Relaxed point defects in Ba2In2Si3O10S (Pca21)

Each is one defect in a periodic cell, named by the atoms that it adds and removes. Nearby atoms may have rearranged, and its site needn't be the most stable one. Unless it was free, the lattice is the bulk crystal's, which may come from another functional.

In in place of one Ba atom (Ba15In17O80S8Si24, charge +1), loosely relaxed in r2SCAN:
144
Lattice="0 5.3066 -8.8117 0 -5.3066 -8.8117 -23.1236 0 0" pbc="T T T"
S -3.366 -0.004 -16.116
S -15.108 0.078 -16.011
O -9.111 0.41 -14.784
Ba -6.376 -0.726 -14.576
O -20.619 -0.472 -14.597
Ba -18.026 0.671 -14.476
O -0.115 1.166 -14.237
O -11.874 -1.243 -14.01
O -20.399 2.379 -13.495
Ba -2.104 -0.605 -13.231
Ba -13.748 0.697 -13.186
In -10.074 -0.64 -13.056
In -21.624 0.574 -13.016
O -4.648 0.38 -12.752
Si -16.346 -2.058 -12.69
O -16.35 -0.461 -12.674
Si -4.644 1.98 -12.723
O -6.132 -2.633 -12.645
O -6.094 2.697 -12.587
O -22.732 -1.043 -12.303
O -11.24 0.906 -12.274
O -17.694 2.554 -12.203
O -17.667 -2.838 -12.11
In -7.998 -2.906 -11.675
O -15.133 -2.579 -11.666
S -8.014 -0.049 -11.682
In -7.991 2.402 -11.67
S -19.574 -0.035 -11.605
O -15.167 2.764 -11.636
In -19.652 -2.457 -11.488
In -19.679 2.782 -11.523
O -3.872 -2.929 -11.367
O -3.798 2.464 -11.356
O -1.277 -2.697 -11.346
O -1.206 2.665 -11.289
O -12.637 -2.504 -11.244
O -21.75 2.083 -11.194
O -12.658 2.781 -11.241
O -21.782 -3.262 -11.064
O -10.016 -2.269 -11.122
Si -22.913 -2.043 -11.055
O -10.027 3.03 -11.127
Si -22.821 3.311 -11.141
Si -11.24 -3.352 -11.033
Si -11.249 1.946 -11.036
Si -14.027 -2.022 -10.565
Si -14.031 3.291 -10.552
Si -2.53 -3.314 -10.502
Si -2.474 2.027 -10.477
O -14.097 -0.428 -10.361
O -2.386 0.431 -10.343
Ba -16.777 0.775 -10.158
Ba -5.163 -0.734 -10.11
O -7.238 -2.563 -9.717
O -7.263 2.764 -9.706
O -22.669 4.162 -9.739
O -11.289 -4.075 -9.584
O -22.901 -1.298 -9.629
O -11.315 1.214 -9.593
O -19.349 2.472 -9.494
O -19.545 -2.859 -9.364
In -21.046 -4.733 -9.282
O -14.314 -2.919 -9.233
O -2.756 -2.397 -9.183
O -14.346 2.397 -9.221
O -2.619 2.918 -9.129
Ba -9.411 -0.701 -8.804
Ba -21.003 0.475 -8.769
Ba -9.395 4.594 -8.8
In -13.071 -4.652 -8.618
In -1.488 -0.639 -8.617
In -13.117 0.645 -8.636
In -1.311 4.704 -8.632
O -18.471 -0.493 -8.467
O -17.093 3.19 -8.413
Si -18.701 3.43 -8.357
O -19.202 4.982 -8.434
O -6.835 -4.884 -8.323
Si -6.834 -3.286 -8.31
O -17.078 -2.825 -8.287
Si -18.521 -2.082 -8.298
O -6.84 0.437 -8.337
Si -6.823 2.034 -8.313
O -22.889 -4.364 -8.124
O -0.313 0.935 -7.871
O -11.93 4.382 -7.882
O -5.472 -2.559 -7.788
O -11.949 -0.886 -7.849
O -5.443 2.768 -7.838
In -15.207 -2.414 -7.295
S -3.505 -0.022 -7.253
S -15.226 0.066 -7.29
In -15.224 2.944 -7.286
In -3.453 -2.872 -7.189
O -8.002 -2.775 -7.223
O -7.964 2.539 -7.19
In -3.431 2.454 -7.192
O -1.287 -2.331 -6.973
O -21.77 -2.419 -6.909
O -10.513 2.505 -6.868
O -21.803 2.642 -6.871
O -19.21 2.856 -6.878
Si -0.004 -3.334 -6.827
O -10.527 -2.784 -6.85
O -19.144 -2.378 -6.788
O -1.301 3.195 -6.801
O -13.161 -3.015 -6.729
Si -0.196 1.996 -6.664
O -13.164 2.267 -6.742
Si -11.927 -1.943 -6.627
Si -11.921 3.34 -6.648
Si -9.151 -3.299 -6.155
Si -9.14 2.006 -6.152
Si -20.521 -1.975 -5.99
O -9.101 0.408 -5.966
Si -20.566 3.261 -6.009
Ba -6.41 -0.743 -5.773
O -20.55 -0.38 -5.778
Ba -17.981 0.664 -5.642
O -15.944 -2.736 -5.328
O -16.02 2.576 -5.338
O -11.872 -1.227 -5.174
O -0.256 1.295 -5.204
O -3.866 2.718 -5.155
O -3.837 -2.619 -5.143
O -8.869 -2.41 -4.819
O -8.891 2.898 -4.813
O -20.376 2.348 -4.66
Ba -2.141 -0.618 -4.408
Ba -13.732 0.715 -4.421
In -10.067 -0.64 -4.231
In -21.66 0.643 -4.205
O -4.675 0.36 -4.007
Si -4.68 1.959 -3.956
Si -16.326 -2.033 -3.912
O -16.322 -0.433 -3.899
O -22.743 -1.019 -3.605
O -11.238 0.909 -3.453
S -8.019 -0.052 -2.858
S -19.735 -0.03 -2.61
O -14.078 -0.423 -1.529
O -2.352 0.404 -1.514
Ba -5.167 -0.716 -1.307
Ba -16.708 0.578 -1.319

In in place of one Ba atom (Ba15In17O80S8Si24, charge -1), loosely relaxed in r2SCAN:
144
Lattice="0 5.3066 -8.8117 0 -5.3066 -8.8117 -23.1236 0 0" pbc="T T T"
S -3.559 -0.037 -16.09
S -15.097 0.064 -16.114
O -20.885 -0.422 -14.836
O -9.094 0.402 -14.763
Ba -6.376 -0.764 -14.554
In -17.79 0.637 -14.189
O -11.813 -1.253 -14.022
O -0.298 1.285 -14.034
O -8.866 -2.421 -13.587
Ba -2.135 -0.664 -13.221
Ba -13.724 0.683 -13.224
In -21.623 0.638 -13.089
In -10.066 -0.642 -13.031
O -4.701 0.412 -12.763
Si -16.251 -2.004 -12.7
O -16.206 -0.403 -12.652
Si -4.709 2.009 -12.729
O -17.659 -2.736 -12.37
O -6.128 -2.566 -12.431
O -17.665 2.519 -12.442
O -6.123 2.744 -12.415
O -22.812 -0.904 -12.294
O -11.206 0.933 -12.294
In -19.629 -2.412 -11.654
S -19.594 0.018 -11.718
S -7.998 -0.032 -11.679
In -19.606 2.875 -11.651
In -8.053 -2.906 -11.632
In -8.061 2.401 -11.63
O -3.737 -2.813 -11.478
O -15.228 -2.53 -11.485
O -3.72 2.504 -11.48
O -15.307 2.833 -11.442
O -1.181 -2.746 -11.331
O -12.685 -2.538 -11.308
O -1.162 2.557 -11.297
O -12.734 2.728 -11.313
O -21.678 -3.109 -11.213
O -10.071 -2.205 -11.152
O -10.1 3.106 -11.155
Si -11.262 -3.33 -11.066
Si -22.851 -1.98 -11.093
Si -11.286 1.974 -11.064
O -21.661 2.203 -11.148
Si -22.834 3.331 -11.055
Si -2.478 -3.314 -10.536
Si -14.005 -1.994 -10.52
Si -2.473 2 -10.521
Si -14.035 3.316 -10.521
O -13.996 -0.395 -10.363
O -2.482 0.401 -10.359
Ba -5.18 -0.763 -10.146
Ba -16.764 0.726 -10.108
O -18.997 2.417 -9.684
O -11.27 -4.06 -9.622
O -19.104 -2.713 -9.638
O -7.444 -2.553 -9.643
O -22.876 -1.285 -9.631
O -11.297 1.254 -9.615
O -7.454 2.758 -9.642
O -22.857 4.037 -9.598
O -14.188 -2.864 -9.168
O -2.709 -2.425 -9.194
O -14.231 2.442 -9.166
O -2.703 2.893 -9.182
Ba -9.421 -0.68 -8.804
Ba -20.976 0.654 -8.836
Ba -9.415 4.625 -8.799
Ba -20.883 -4.624 -8.741
In -13.046 -4.668 -8.627
In -1.5 -0.666 -8.644
In -13.069 0.639 -8.617
In -1.472 4.668 -8.628
O -18.459 4.836 -8.649
O -6.859 -4.895 -8.357
O -6.868 0.414 -8.361
Si -18.428 3.275 -8.406
Si -6.849 -3.299 -8.321
Si -18.435 -1.976 -8.34
O -18.481 -0.372 -8.35
Si -6.854 2.01 -8.324
O -16.949 -2.604 -8.212
O -5.437 -2.565 -8
O -17.019 2.557 -8.01
O -5.441 2.744 -8.004
O -0.356 -4.352 -7.908
O -11.881 -0.911 -7.87
O -0.398 0.917 -7.915
O -11.872 4.379 -7.883
S -15.1 0.037 -7.252
S -3.578 -0.039 -7.277
In -3.493 -2.904 -7.227
In -15.113 -2.442 -7.23
In -3.496 2.395 -7.228
In -15.099 2.929 -7.228
O -7.843 -2.806 -7.073
O -19.379 -2.468 -7.067
O -7.846 2.503 -7.074
O -19.442 2.861 -7.147
O -10.399 -2.744 -6.897
O -21.953 -2.558 -6.919
O -10.407 2.539 -6.893
O -21.96 2.64 -6.934
O -1.465 -2.18 -6.776
O -1.465 3.099 -6.754
Si -0.276 -3.314 -6.678
O -13.022 -3.099 -6.747
Si -11.85 -1.972 -6.655
Si -0.299 1.943 -6.677
O -13.041 2.224 -6.744
Si -11.844 3.331 -6.658
Si -20.683 3.308 -6.166
Si -9.091 -3.307 -6.117
Si -20.634 -1.993 -6.131
Si -9.09 1.994 -6.115
O -20.687 -0.387 -5.987
O -9.083 0.397 -5.945
Ba -17.96 0.806 -5.767
Ba -6.376 -0.768 -5.744
O -15.566 -2.732 -5.202
O -4.107 -2.558 -5.238
O -11.823 -1.259 -5.201
O -0.295 1.221 -5.228
O -15.66 2.593 -5.228
O -4.106 2.756 -5.24
O -20.511 -2.833 -4.754
O -8.867 -2.422 -4.772
O -20.416 2.426 -4.82
Ba -2.133 -0.695 -4.4
Ba -13.744 0.683 -4.396
In -10.076 -0.643 -4.221
In -21.63 0.627 -4.248
O -16.29 -0.414 -3.968
O -4.702 0.409 -3.963
Si -16.265 -2.011 -3.924
Si -4.711 2.006 -3.927
O -22.807 -0.911 -3.456
O -11.206 0.94 -3.49
S -19.584 0.031 -2.902
S -8 -0.043 -2.864
O -13.981 -0.392 -1.569
O -2.47 0.396 -1.552
Ba -5.173 -0.764 -1.335
Ba -16.767 0.787 -1.336

In in place of one Si atom (Ba16In17O80S8Si23, charge -1), loosely relaxed in r2SCAN:
144
Lattice="0 5.3066 -8.8117 0 -5.3066 -8.8117 -23.1236 0 0" pbc="T T T"
S -3.633 -0.056 -16.131
S -15.129 0.051 -16.093
O -20.714 -0.357 -14.759
O -9.094 0.391 -14.784
Ba -6.381 -0.776 -14.583
Ba -18.034 0.664 -14.385
O -0.25 1.302 -14.062
O -11.832 -1.232 -14.02
O -20.223 2.153 -13.381
Ba -2.132 -0.636 -13.28
Ba -13.748 0.709 -13.218
In -10.06 -0.651 -13.047
In -21.644 0.636 -12.994
O -4.701 0.374 -12.796
Si -4.706 1.971 -12.763
Si -16.257 -2.049 -12.687
O -16.217 -0.452 -12.688
O -6.14 2.703 -12.556
O -6.139 -2.599 -12.544
O -17.641 -2.78 -12.251
O -22.814 -0.953 -12.326
O -11.216 0.904 -12.278
O -17.592 2.534 -12.151
In -8.021 -2.924 -11.669
S -8.001 -0.066 -11.677
In -8.019 2.375 -11.671
S -19.587 -0.041 -11.559
O -15.096 2.763 -11.637
O -15.151 -2.58 -11.547
In -19.62 -2.449 -11.495
In -19.618 2.844 -11.516
O -3.81 -2.831 -11.443
O -3.824 2.446 -11.432
O -1.252 2.611 -11.379
O -1.238 -2.721 -11.326
O -12.626 -2.522 -11.316
O -12.608 2.793 -11.247
Si -11.233 -3.36 -11.071
O -21.75 -3.144 -11.137
O -10.029 -2.25 -11.15
Si -22.899 -1.976 -11.081
O -21.755 2.151 -11.145
O -10.016 3.036 -11.131
Si -22.885 3.32 -11.132
Si -11.227 1.938 -11.04
Si -13.984 3.296 -10.552
Si -2.523 -3.309 -10.529
Si -13.969 -2.02 -10.544
Si -2.508 1.99 -10.548
O -14.005 -0.421 -10.372
O -2.447 0.397 -10.375
Ba -5.164 -0.757 -10.145
Ba -16.742 0.7 -10.122
O -7.346 -2.555 -9.698
O -22.912 -1.22 -9.657
O -7.354 2.746 -9.701
O -22.918 4.062 -9.696
O -11.26 -4.096 -9.631
O -11.269 1.204 -9.597
O -19.203 -2.775 -9.457
O -19.219 2.624 -9.492
O -14.115 -2.887 -9.187
O -2.743 -2.42 -9.187
O -14.26 2.41 -9.215
O -2.73 2.868 -9.199
Ba -21.014 -4.713 -8.76
Ba -9.398 -0.728 -8.806
Ba -21.003 0.663 -8.769
Ba -9.389 4.585 -8.819
In -1.54 4.63 -8.672
In -13.055 -4.685 -8.647
O -16.774 -2.443 -8.591
In -1.497 -0.647 -8.61
In -13.069 0.623 -8.638
O -6.882 -4.894 -8.369
O -18.484 -0.349 -8.4
O -6.876 0.406 -8.366
Si -6.852 -3.298 -8.334
Si -18.314 -1.951 -8.342
Si -6.856 2.003 -8.34
Si -18.44 3.342 -8.259
O -18.399 4.936 -8.314
O -17.017 2.573 -8.089
O -0.461 -4.437 -7.91
O -5.469 -2.563 -7.907
O -11.892 -0.918 -7.857
O -5.469 2.736 -7.925
O -11.887 4.388 -7.884
O -0.384 0.949 -7.844
In -15.128 -2.422 -7.282
S -3.583 -0.036 -7.302
In -3.481 -2.932 -7.226
O -7.936 -2.79 -7.164
O -21.961 -2.692 -7.179
S -15.07 0.044 -7.214
In -3.495 2.4 -7.223
O -7.929 2.513 -7.163
In -15.116 2.901 -7.247
O -10.471 -2.795 -6.883
O -10.464 2.519 -6.888
O -21.942 2.776 -6.875
O -19.319 2.9 -6.909
O -18.754 -2.437 -6.845
O -1.448 -2.19 -6.805
O -1.458 3.164 -6.812
Si -0.256 -3.344 -6.738
O -13.09 -3.068 -6.706
Si -0.279 2.027 -6.65
O -13.083 2.256 -6.736
Si -11.873 3.346 -6.651
Si -11.884 -1.972 -6.635
Si -9.123 -3.319 -6.147
Si -9.12 1.989 -6.148
In -20.563 -1.803 -6.019
O -20.736 0.187 -6.024
O -9.093 0.391 -5.978
Si -20.652 3.349 -6.046
Ba -6.369 -0.774 -5.774
Ba -17.959 0.751 -5.754
O -15.843 -2.787 -5.315
O -15.774 2.552 -5.265
O -4.001 -2.587 -5.213
O -11.833 -1.255 -5.184
O -0.366 1.378 -5.17
O -4.013 2.734 -5.217
O -8.879 -2.432 -4.807
O -8.878 2.876 -4.808
O -20.469 2.569 -4.646
Ba -2.135 -0.655 -4.451
Ba -13.746 0.701 -4.383
In -10.055 -0.65 -4.243
In -21.695 0.777 -4.194
O -16.25 -0.447 -3.954
O -4.696 0.386 -3.985
Si -16.265 -2.045 -3.919
Si -4.702 1.983 -3.949
O -22.751 -0.96 -3.569
O -11.203 0.916 -3.499
S -8.004 -0.058 -2.874
S -19.596 0.009 -2.905
O -14.021 -0.413 -1.565
O -2.5 0.398 -1.575
Ba -16.775 0.717 -1.375
Ba -5.186 -0.758 -1.346
